Relaxed structures from a DFT study of these cases:
- the reaction O-H* + Mo(NtBu)2(NMe2)2 → O-Mo(NtBu)2(NMe2)* + HNMe2 (Mo(NtBu)2(NMe2)2 = bis(tert-butylimido)bis(dimethylamido)molybdenum) at a full inhibitor layer of acetic acid (bound by AcOH + OH* → C2H3O2* + H2O; 3.4 per nm²), less one molecule per cell, on amorphous SiO2 with 4.1 OH per nm²
- bis(tert-butylimido)bis(dimethylamido)molybdenum adsorbed on a full inhibitor layer of acetic acid (bound by AcOH + OH* → C2H3O2* + H2O; 3.4 per nm²), less one molecule per cell, on amorphous SiO2 with 4.1 OH per nm²
- the reaction [C2H3O2]* + Mo(NtBu)2(NMe2)2 → NMe2* + [C2H3O2]Mo(NtBu)2(NMe2) (Mo(NtBu)2(NMe2)2 = bis(tert-butylimido)bis(dimethylamido)molybdenum) at a full inhibitor layer of acetic acid (bound by AcOH + OH* → C2H3O2* + H2O; 3.4 per nm²), less one molecule per cell, on amorphous SiO2 with 4.1 OH per nm²
- the reaction O-H* + Mo(NtBu)2(NMe2)2 → O-Mo(NtBu)2(NMe2)* + HNMe2 (Mo(NtBu)2(NMe2)2 = bis(tert-butylimido)bis(dimethylamido)molybdenum) at a full inhibitor layer of acetic acid (bound by AcOH + OH* → C2H3O2* + H2O; 3.4 per nm²) on amorphous SiO2 with 4.1 OH per nm²
- bis(tert-butylimido)bis(dimethylamido)molybdenum adsorbed on a full inhibitor layer of acetic acid (bound by AcOH + OH* → C2H3O2* + H2O; 3.4 per nm²) on amorphous SiO2 with 4.1 OH per nm²
- the reaction [C2H3O2]* + Mo(NtBu)2(NMe2)2 → NMe2* + [C2H3O2]Mo(NtBu)2(NMe2) (Mo(NtBu)2(NMe2)2 = bis(tert-butylimido)bis(dimethylamido)molybdenum) at a full inhibitor layer of acetic acid (bound by AcOH + OH* → C2H3O2* + H2O; 3.4 per nm²) on amorphous SiO2 with 4.1 OH per nm²

They can include metastable forms and reference structures, such as a clean host or a free molecule. Learned potentials proposed many of the starting structures, and made any amorphous part.

A slab (C8H20O64Si29), relaxed in r2SCAN+rVV10 with the first 34 atoms held:
121
Lattice="12.0481 0 0 -0.1842 12.0409 0 0 0 27.5" pbc="T T F"
H 6.495 8.504 6
H 1.397 2.37 6.221
H 5.891 4.253 6.189
H 11.44 11.547 6.235
O 0.269 11.591 6.618
O 0.771 2.226 6.933
O 8.161 3.645 7.092
H 10.633 4.226 7.212
Si 6.606 3.958 7.436
Si 6.571 8.685 7.449
Si 0.771 0.764 7.654
O 7.192 10.182 7.743
H 2.94 4.14 7.884
Si 9.444 3.98 8.027
O 5.941 2.668 8.148
O 7.549 7.546 8.092
O 5.076 8.57 8.086
O 2.237 0.405 8.21
O 6.488 5.182 8.481
O 9.145 0.083 8.704
O 11.695 0.874 8.784
O 9.067 5.368 8.81
O 3.884 10.753 8.875
O 9.703 2.679 8.951
Si 7.654 6.183 8.968
Si 7.948 10.878 9
Si 3.326 0.06 9.347
Si 10.2 1.178 9.301
Si 4.285 9.267 9.312
O 8.806 9.659 9.647
O 2.968 8.441 9.835
O 6.863 11.426 10.101
O 5.329 9.28 10.562
O 2.308 11.819 10.685
Si 3.005 4.3 9.333
O 3.004 5.894 9.477
O 4.475 1.165 9.666
Si 5.361 2.522 9.662
O 4.374 3.747 9.99
O 1.797 3.597 10.157
O 7.31 6.466 10.515
Si 2.853 7.028 10.588
O 6.552 2.677 10.773
O 10.322 1.073 10.903
Si 9.209 9.486 11.214
O 1.415 6.798 11.307
O 10.697 10.011 11.471
O 11.745 3.232 11.572
O 4.137 7.038 11.592
Si 1.315 3.305 11.679
O 9.017 7.973 11.73
Si 7.1 11.475 11.714
Si 10.485 2.302 11.944
O 9.073 3.156 11.863
Si 7.666 7.105 11.949
Si 4.969 8.412 11.928
O 7.894 0.88 12.036
Si 7.591 2.452 11.992
Si 2.011 0.288 12.137
O 8.204 10.384 12.091
O 1.994 1.924 12.22
O 0.316 11.835 12.324
O 6.413 7.981 12.508
O 1.703 4.572 12.649
Si 1.173 6.115 12.764
Si 11.444 10.601 12.776
O 5.876 11.262 12.753
O 3.971 9.254 12.873
O 7.954 5.949 13.025
O 11.701 6.122 13.347
O 0.299 9.356 13.277
O 2.733 11.604 13.266
O 10.753 1.773 13.432
O 7.073 2.846 13.484
H 9.294 3.864 13.711
O 1.929 7.161 13.767
O 10.411 11.215 13.876
Si 3.351 10.272 13.974
H 5.191 5.001 14.117
Si 1.14 8.483 14.353
Si 5.896 11.353 14.402
Si 10.249 0.651 14.497
Si 8.529 5.724 14.521
O 9.251 4.273 14.587
O 8.673 0.984 14.693
O 6.108 0.861 14.829
Si 7.344 1.886 14.793
Si 11.251 6.538 14.875
O 9.669 6.831 14.865
O 2.268 9.491 14.901
O 7.181 10.462 14.906
O 4.526 10.739 14.956
C 4.981 5.461 15.087
H 4.019 5.965 15.058
C 6.066 6.433 15.406
O 0.025 7.863 15.36
O 5.946 7.615 15.542
O 7.292 5.818 15.569
H 4.982 4.651 15.818
O 11.741 5.302 15.842
H 9.446 9.633 15.769
O 10.975 0.774 15.924
O 7.252 2.805 16.143
C 7.547 10.482 16.227
H 8.267 8.521 16.439
C 8.658 9.537 16.516
H 10.416 1.248 16.567
H 0.008 2.924 16.85
C 11.11 4.817 16.95
O 6.994 11.204 17.016
C 8.041 2.843 17.247
O 9.079 2.235 17.339
O 10.056 5.256 17.329
H 9.043 9.715 17.515
C 11.893 3.718 17.581
H 0.828 4.094 17.871
H 7.414 4.738 17.912
C 7.463 3.72 18.301
H 11.361 3.326 18.442
H 6.448 3.394 18.529
H 8.086 3.696 19.189

A slab (C20H50MoN4O64Si29), relaxed in r2SCAN+rVV10 with the first 34 atoms held:
168
Lattice="12.0481 0 0 -0.1842 12.0409 0 0 0 30" pbc="T T F"
H 6.495 8.504 6
H 1.397 2.37 6.221
H 5.891 4.253 6.189
H 11.44 11.547 6.236
O 0.269 11.591 6.618
O 0.771 2.226 6.933
O 8.161 3.645 7.092
H 10.633 4.226 7.212
Si 6.606 3.958 7.436
Si 6.571 8.685 7.449
Si 0.771 0.764 7.654
O 7.192 10.182 7.744
H 2.94 4.14 7.884
Si 9.444 3.98 8.027
O 5.941 2.668 8.148
O 7.549 7.546 8.092
O 5.076 8.57 8.086
O 2.237 0.405 8.21
O 6.488 5.182 8.481
O 9.145 0.083 8.704
O 11.695 0.874 8.784
O 9.067 5.368 8.81
O 3.884 10.753 8.875
O 9.703 2.679 8.951
Si 7.654 6.183 8.968
Si 7.948 10.878 9.001
Si 3.326 0.06 9.346
Si 10.2 1.178 9.301
Si 4.285 9.267 9.312
O 8.806 9.659 9.647
O 2.968 8.441 9.835
O 6.863 11.426 10.101
O 5.329 9.28 10.562
O 2.308 11.819 10.685
Si 3.004 4.302 9.333
O 3.008 5.895 9.482
O 4.477 1.164 9.666
Si 5.362 2.521 9.666
O 4.372 3.744 9.99
O 1.79 3.601 10.152
O 7.307 6.465 10.521
Si 2.848 7.029 10.593
O 6.545 2.671 10.79
O 10.322 1.072 10.901
Si 9.216 9.473 11.208
O 1.418 6.798 11.319
O 10.713 9.986 11.433
O 11.746 3.232 11.59
O 4.135 7.046 11.597
Si 1.317 3.317 11.68
O 9.006 7.965 11.734
Si 7.113 11.464 11.712
Si 10.487 2.294 11.948
O 9.075 3.151 11.861
Si 4.96 8.422 11.926
O 7.901 0.87 12.037
Si 7.596 2.441 12.001
Si 7.651 7.106 11.961
Si 2.002 0.303 12.127
O 8.222 10.38 12.09
O 2 1.935 12.218
O 0.304 11.855 12.291
O 6.401 7.997 12.522
O 1.72 4.576 12.646
Si 11.471 10.584 12.728
Si 1.176 6.117 12.782
O 5.895 11.233 12.755
O 3.968 9.268 12.877
O 7.906 5.969 13.066
O 0.38 9.37 13.187
O 11.702 6.103 13.347
O 2.722 11.628 13.263
O 10.746 1.742 13.427
O 7.106 2.812 13.509
H 9.272 3.905 13.664
O 1.929 7.17 13.78
O 10.426 11.161 13.835
Si 3.33 10.293 13.963
H 5.542 4.689 14.216
H 5.28 6.419 14.334
Si 1.134 8.501 14.332
Si 5.902 11.333 14.4
Si 10.289 0.59 14.48
Si 8.551 5.749 14.538
H -0.023 3.778 14.608
O 9.219 4.275 14.555
O 8.71 0.899 14.705
O 6.152 0.831 14.831
Si 7.406 1.842 14.809
C 5.238 5.486 14.9
Si 11.294 6.524 14.901
O 9.692 6.847 14.859
O 2.26 9.511 14.897
O 4.509 10.76 14.946
O 7.128 10.385 14.953
H 3.241 2.626 15.193
H 4.232 5.306 15.27
O -0.035 7.955 15.303
C -0.032 3.952 15.683
O 7.468 5.912 15.747
H 9.434 9.557 15.784
O 11.089 0.65 15.87
N 11.832 5.361 15.977
H 11.207 3.355 16.11
H 0.923 3.622 16.099
C 6.187 5.555 16.05
H 4.092 1.406 16.194
C 3.316 2.166 16.18
O 7.343 2.71 16.187
C 7.57 10.475 16.249
H 2.355 1.689 16.393
H 10.672 1.238 16.522
H 4.379 7.977 16.494
H 8.239 8.482 16.475
C 8.649 9.492 16.539
O 7.102 11.273 17.019
O 3.051 4.364 17.123
O 9.321 2.306 17.19
C 3.572 3.2 17.228
O 5.904 5.368 17.203
H 1.941 7.827 17.215
H 4.607 9.58 17.216
C 8.153 2.59 17.288
C 11.827 5.639 17.406
C 4.63 8.509 17.416
H 9.051 9.669 17.532
H 11.711 6.709 17.591
H 5.641 8.225 17.717
H 2.123 9.507 17.753
H 11.007 5.109 17.91
H 0.725 5.319 17.852
C 2.204 8.463 18.061
O 4.272 2.951 18.243
H 7.014 3.869 18.526
C 3.63 8.148 18.522
H 6.579 2.194 18.635
C 7.438 2.863 18.551
N 3.732 6.745 18.799
H 1.493 8.274 18.865
Mo 3.81 5.032 19.072
H 8.118 2.74 19.388
H 6.382 6.61 19.578
H 3.894 10.003 19.604
H -0.038 3.891 19.807
C 3.964 8.931 19.797
H 0.496 6.378 19.936
N 2.519 4.547 20.149
H 4.978 8.704 20.13
N 5.39 4.886 20.227
H 7.419 5.427 20.392
C 6.419 5.888 20.39
H 3.271 8.671 20.597
C 0.338 3.792 20.826
C 0.926 6.236 20.927
H 0.716 2.777 20.954
H 4.742 3.063 21.039
C 1.455 4.81 21.083
H 1.74 6.953 21.051
H 6.477 3.374 21.208
C 5.483 3.839 21.224
H 6.307 6.421 21.347
H 11.558 3.952 21.521
H 0.157 6.445 21.675
H 5.323 4.24 22.236
C 2.023 4.619 22.496
H 2.422 3.61 22.611
H 2.829 5.333 22.674
H 1.242 4.777 23.243

A slab (C8H23NO62Si29), relaxed in r2SCAN+rVV10 with the first 34 atoms held:
123
Lattice="12.0481 0 0 -0.1842 12.0409 0 0 0 30" pbc="T T F"
H 6.495 8.504 6
H 1.397 2.37 6.221
H 5.891 4.253 6.189
H 11.44 11.547 6.235
O 0.269 11.591 6.618
O 0.771 2.226 6.933
O 8.161 3.645 7.092
H 10.633 4.226 7.212
Si 6.606 3.958 7.436
Si 6.571 8.685 7.449
Si 0.771 0.764 7.654
O 7.192 10.182 7.744
H 2.94 4.14 7.884
Si 9.444 3.98 8.027
O 5.941 2.668 8.148
O 7.549 7.546 8.092
O 5.076 8.57 8.086
O 2.237 0.405 8.21
O 6.488 5.182 8.481
O 9.145 0.083 8.704
O 11.695 0.874 8.784
O 9.067 5.368 8.81
O 3.884 10.753 8.875
O 9.703 2.679 8.951
Si 7.654 6.183 8.968
Si 7.948 10.878 9.001
Si 3.326 0.06 9.346
Si 10.2 1.178 9.301
Si 4.285 9.267 9.312
O 8.806 9.659 9.647
O 2.968 8.441 9.835
O 6.863 11.426 10.101
O 5.329 9.28 10.562
O 2.308 11.819 10.685
Si 3.003 4.3 9.333
O 3.003 5.894 9.479
O 4.477 1.164 9.666
Si 5.361 2.521 9.663
O 4.373 3.745 9.99
O 1.792 3.595 10.153
O 7.316 6.464 10.522
Si 2.847 7.027 10.591
O 6.552 2.672 10.776
O 10.327 1.074 10.902
Si 9.217 9.484 11.21
O 1.415 6.795 11.314
O 10.707 10.01 11.448
O 11.751 3.23 11.596
O 4.139 7.041 11.589
Si 1.324 3.31 11.681
O 9.019 7.974 11.732
Si 7.107 11.468 11.713
O 9.076 3.152 11.862
Si 4.966 8.415 11.923
O 7.904 0.872 12.03
Si 10.488 2.295 11.95
Si 7.596 2.442 11.99
Si 7.669 7.107 11.958
Si 2.013 0.295 12.135
O 8.211 10.378 12.091
O 2.006 1.928 12.219
O 0.315 11.85 12.32
O 6.409 7.986 12.516
O 1.727 4.574 12.643
Si 1.177 6.113 12.777
Si 11.457 10.597 12.755
O 5.889 11.25 12.758
O 3.976 9.256 12.878
O 7.956 5.974 13.059
O 0.337 9.366 13.231
O 2.741 11.614 13.261
O 10.743 1.752 13.435
O 11.711 6.084 13.365
O 7.077 2.82 13.484
H 9.267 3.877 13.678
O 1.929 7.172 13.769
O 10.406 11.187 13.851
Si 3.344 10.279 13.971
H 5.305 6.342 14.058
H 5.649 4.626 14.16
Si 1.134 8.494 14.344
Si 5.899 11.346 14.405
Si 10.254 0.616 14.492
Si 8.564 5.736 14.542
H 11.96 3.733 14.627
O 9.215 4.252 14.567
O 8.678 0.95 14.696
C 5.265 5.478 14.722
O 6.117 0.848 14.835
Si 7.36 1.869 14.799
Si 11.331 6.491 14.931
O 9.727 6.797 14.911
O 2.264 9.502 14.898
O 7.151 10.422 14.94
H 4.238 5.303 15.029
O 4.527 10.728 14.955
O -0.003 7.921 15.338
C 0.008 3.916 15.695
O 7.446 5.919 15.711
H 9.422 9.498 15.733
O 11.005 0.685 15.907
C 6.104 5.74 15.931
H 0.989 3.553 16.021
N 11.924 5.331 15.991
O 7.26 2.785 16.15
H 11.284 3.333 16.203
C 7.614 10.507 16.231
H 8.205 8.493 16.492
C 8.66 9.486 16.512
H 10.542 1.244 16.552
O 7.188 11.328 16.999
O 5.69 5.832 17.05
O 9.191 2.37 17.24
C 8.062 2.793 17.253
C 0.007 5.625 17.412
H 9.099 9.67 17.488
H -0.082 6.695 17.595
H 0.987 5.301 17.775
H 11.287 5.104 17.997
H 7.115 4.428 18.213
C 7.38 3.391 18.429
H 6.442 2.863 18.607
H 8.026 3.33 19.299

A molecule (C12H27MoN3O2), relaxed in r2SCAN+rVV10:
45
C12H27MoN3O2
C 0.278 -0.498 -4.556
C 0.388 -0.295 -3.081
O -0.61 -0.368 -2.32
O 1.527 -0.039 -2.558
H 0.898 -1.346 -4.847
H 0.672 0.378 -5.071
H -0.754 -0.673 -4.845
Mo 0.719 0.069 -0.539
C -2.578 1.938 -0.447
C -1.354 2.216 0.432
C -1.639 1.82 1.883
C -0.977 3.701 0.358
N -0.249 1.444 -0.07
H -2.835 0.878 -0.415
H -2.369 2.202 -1.484
H -3.434 2.522 -0.099
H -0.75 1.971 2.498
H -2.454 2.422 2.29
H -1.92 0.768 1.939
H -0.744 3.981 -0.67
H -0.102 3.902 0.978
H -1.803 4.321 0.711
C -0.283 -2.141 2.489
C -0.484 -2.391 0.991
C 0.015 -3.792 0.619
C -1.962 -2.245 0.616
N 0.291 -1.427 0.256
H 0.772 -2.234 2.751
H -0.615 -1.136 2.753
H -0.854 -2.866 3.073
H -0.109 -3.965 -0.451
H 1.073 -3.896 0.864
H -0.546 -4.554 1.165
H -2.326 -1.255 0.895
H -2.563 -2.997 1.131
H -2.091 -2.364 -0.461
C 3.028 1.827 0.235
N 2.487 0.486 0.169
C 3.48 -0.528 0.452
H 2.233 2.561 0.113
H 3.78 1.997 -0.547
H 3.518 1.992 1.205
H 3.961 -0.329 1.42
H 4.269 -0.544 -0.311
H 3.016 -1.512 0.487
